Relaxed surfaces of La2Pt6Si (P-3m1)

Miller indices refer to the conventional cell with roughly a = 5.8 Å, c = 5.9 Å. A slab's termination, or an adsorbate's site, needn't be the most stable one. Unless it was free, the lattice is the bulk crystal's, which may come from another functional.

A (0001) slab with CO added as an adsorbate (1 C, 4 La, 1 O, 12 Pt and 2 Si atoms), relaxed in RPBE with the first 12 atoms held:
20
Lattice="5.8129 0 0 -2.9064 5.0341 0 0 0 25.2186" pbc="T T F"
Pt 0 1.719 6.64
Pt -1.417 4.174 6.64
Pt 1.417 4.174 6.64
La 2.906 1.678 7.4
Si 0 0 8.383
La 0 3.356 9.371
Pt 1.487 0.858 10.159
Pt 4.326 0.858 10.159
Pt 2.906 3.318 10.159
Pt 0 1.717 12.559
Pt -1.42 4.176 12.559
Pt 1.42 4.176 12.559
La 2.906 1.695 13.338
Si 2.907 5.004 14.381
La 0.001 3.426 15.297
Pt 1.503 0.97 16.073
Pt 4.311 0.971 16.072
Pt 2.907 3.507 16.395
C 2.905 3.318 18.318
O 2.901 3.257 19.473

A (0001) slab with CO added as an adsorbate (1 C, 4 La, 1 O, 12 Pt and 2 Si atoms), relaxed in RPBE with the first 12 atoms held:
20
Lattice="5.8129 0 0 -2.9064 5.0341 0 0 0 25.2186" pbc="T T F"
Pt 0 1.719 6.64
Pt -1.417 4.174 6.64
Pt 1.417 4.174 6.64
La 2.906 1.678 7.4
Si 0 0 8.383
La 0 3.356 9.371
Pt 1.487 0.858 10.159
Pt 4.326 0.858 10.159
Pt 2.906 3.318 10.159
Pt 0 1.717 12.559
Pt -1.42 4.176 12.559
Pt 1.42 4.176 12.559
La 2.906 1.678 13.378
Si 0 0 14.297
La 0 3.356 15.315
Pt 1.428 0.824 16.28
Pt 4.385 0.824 16.28
Pt 2.906 3.385 16.28
C 2.906 1.678 17.559
O 2.906 1.678 18.759

A (0001) slab (4 La, 12 Pt and 2 Si atoms), relaxed in RPBE with the first 12 atoms held:
18
Lattice="5.8129 0 0 -2.9064 5.0341 0 0 0 25.2186" pbc="T T F"
Pt 0 1.719 6.64
Pt -1.417 4.174 6.64
Pt 1.417 4.174 6.64
La 2.906 1.678 7.4
Si 0 0 8.383
La 0 3.356 9.371
Pt 1.487 0.858 10.159
Pt 4.326 0.858 10.159
Pt 2.906 3.318 10.159
Pt 0 1.717 12.559
Pt -1.42 4.176 12.559
Pt 1.42 4.176 12.559
La 2.906 1.679 13.349
Si 0 0.002 14.339
La 0.001 3.359 15.326
Pt 1.489 0.862 16.076
Pt 4.324 0.863 16.075
Pt 2.907 3.319 16.076
